Relaxed crystal structures

KSbI4 (C2/m), relaxed in HSE06+D3:
{"group": "C2/m", "cell": {"a": 13.489, "b": 4.354, "c": 8.477, "beta": 104.07}, "sites": [["K", "2a", 0, 0, 0], ["Sb", "2d", 0, 0.5, 0.5], ["I", "4i", 0.1304, 0, 0.4033], ["I", "4i", 0.3589, 0, 0.1686]]}

AgSbI4 (C2/m), relaxed in HSE06+D3:
{"group": "C2/m", "cell": {"a": 13.641, "b": 4.208, "c": 7.318, "beta": 99.11}, "sites": [["Ag", "2a", 0, 0, 0], ["Sb", "2d", 0, 0.5, 0.5], ["I", "4i", 0.1351, 0, 0.3806], ["I", "4i", 0.3717, 0, 0.129]]}

PbSnI4 (C2/m), relaxed in HSE06+D3:
{"group": "C2/m", "cell": {"a": 14.112, "b": 4.461, "c": 7.727, "beta": 100.53}, "sites": [["Pb", "2a", 0, 0, 0], ["Sn", "2d", 0, 0.5, 0.5], ["I", "4i", 0.1338, 0, 0.3827], ["I", "4i", 0.3645, 0, 0.1262]]}

PbSnI4 (Pmm2), relaxed in HSE06+D3:
{"group": "Pmm2", "cell": {"a": 4.394, "b": 6.333, "c": 8.685}, "sites": [["Sn", "1a", 0, 0, 0.142], ["Pb", "1d", 0.5, 0.5, 0.818], ["I", "1b", 0, 0.5, 0.1142], ["I", "1c", 0.5, 0, 0.3762], ["I", "1c", 0.5, 0, 0.8509], ["I", "1b", 0, 0.5, 0.5749]]}

CaSnI4 (Pmm2), relaxed in HSE06+D3:
{"group": "Pmm2", "cell": {"a": 4.394, "b": 6.266, "c": 8.547}, "sites": [["Sn", "1a", 0, 0, 0.142], ["Ca", "1d", 0.5, 0.5, 0.8129], ["I", "1b", 0, 0.5, 0.0881], ["I", "1c", 0.5, 0, 0.3776], ["I", "1c", 0.5, 0, 0.8507], ["I", "1b", 0, 0.5, 0.5773]]}

SnGeI4 (Pm), relaxed in HSE06+D3:
{"group": "Pm", "cell": {"a": 6.159, "b": 4.218, "c": 8.611, "beta": 89.28}, "sites": [["Sn", "1a", 0, 0, 0.142], ["Ge", "1b", 0.4765, 0.5, 0.8287], ["I", "1a", 0.4981, 0, 0.1087], ["I", "1b", -0.0038, 0.5, 0.3868], ["I", "1b", 0.0188, 0.5, 0.8437], ["I", "1a", 0.4953, 0, 0.6087]]}

SnGeI4 (P21), relaxed in HSE06+D3:
{"group": "P2_1", "cell": {"a": 8.516, "b": 6.172, "c": 8.533, "beta": 90.2}, "sites": [["Sn", "2a", 0.8725, 0.25, 0.1476], ["Ge", "2a", 0.3745, 0.2699, 0.1655], ["I", "2a", 0.1288, 0.2489, 0.8655], ["I", "2a", 0.619, 0.2371, 0.8647], ["I", "2a", 0.1394, 0.2603, 0.3896], ["I", "2a", 0.6111, 0.2573, 0.388]]}

HgCdI4 (C2/m), relaxed in HSE06+D3:
{"group": "C2/m", "cell": {"a": 13.627, "b": 4.217, "c": 7.312, "beta": 100.13}, "sites": [["Cd", "2a", 0, 0, 0], ["Hg", "2d", 0, 0.5, 0.5], ["I", "4i", 0.1282, 0, 0.3737], ["I", "4i", 0.3722, 0, 0.1216]]}

HgZnI4 (P21/m), relaxed in HSE06+D3:
{"group": "P2_1/m", "cell": {"a": 8.446, "b": 4.211, "c": 12.369, "beta": 90.24}, "sites": [["Hg", "2e", 0.8737, 0.25, 0.7472], ["Zn", "2e", 0.3741, 0.25, 0.755], ["I", "2e", 0.1335, 0.25, 0.8873], ["I", "2e", 0.6156, 0.25, 0.8873], ["I", "2e", 0.1307, 0.25, 0.4], ["I", "2e", 0.6252, 0.25, 0.3724]]}

TlSbI4 (P21), relaxed in HSE06+D3:
{"group": "P2_1", "cell": {"a": 9.263, "b": 6.468, "c": 8.071, "beta": 91.46}, "sites": [["Tl", "2a", 0.8714, 0.25, 0.1953], ["Sb", "2a", 0.3782, 0.369, 0.2413], ["I", "2a", 0.1613, 0.2508, 0.9568], ["I", "2a", 0.5987, 0.2616, 0.912], ["I", "2a", 0.1439, 0.5017, 0.4231], ["I", "2a", 0.6184, 0.5069, 0.4566]]}

SnGeI4 (P2/m), relaxed in HSE06+D3:
{"group": "P2/m", "cell": {"a": 7.508, "b": 4.285, "c": 6.769, "beta": 90.44}, "sites": [["Sn", "1a", 0, 0, 0], ["Ge", "1e", 0.5, 0.5, 0], ["I", "2m", 0.3481, 0, 0.2571], ["I", "2n", 0.8179, 0.5, 0.2709]]}

SnGeI4 (P2/c), relaxed in HSE06+D3:
{"group": "P2/c", "cell": {"a": 6.802, "b": 8.649, "c": 7.427, "beta": 88.79}, "sites": [["Sn", "2e", 0, 0.1264, 0.25], ["Ge", "2e", 0, 0.6222, 0.25], ["I", "4g", 0.2688, 0.138, 0.5882], ["I", "4g", 0.257, 0.6134, 0.5717]]}

PbSnI4 (P21/m), relaxed in HSE06+D3:
{"group": "P2_1/m", "cell": {"a": 8.784, "b": 6.336, "c": 9.754, "beta": 117}, "sites": [["Sn", "2e", 0.9576, 0.25, 0.1645], ["Pb", "2e", 0.4511, 0.25, 0.1588], ["I", "2e", 0.0579, 0.25, 0.8653], ["I", "2e", 0.5562, 0.25, 0.8695], ["I", "2e", 0.319, 0.25, 0.4024], ["I", "2e", 0.8312, 0.25, 0.3978]]}
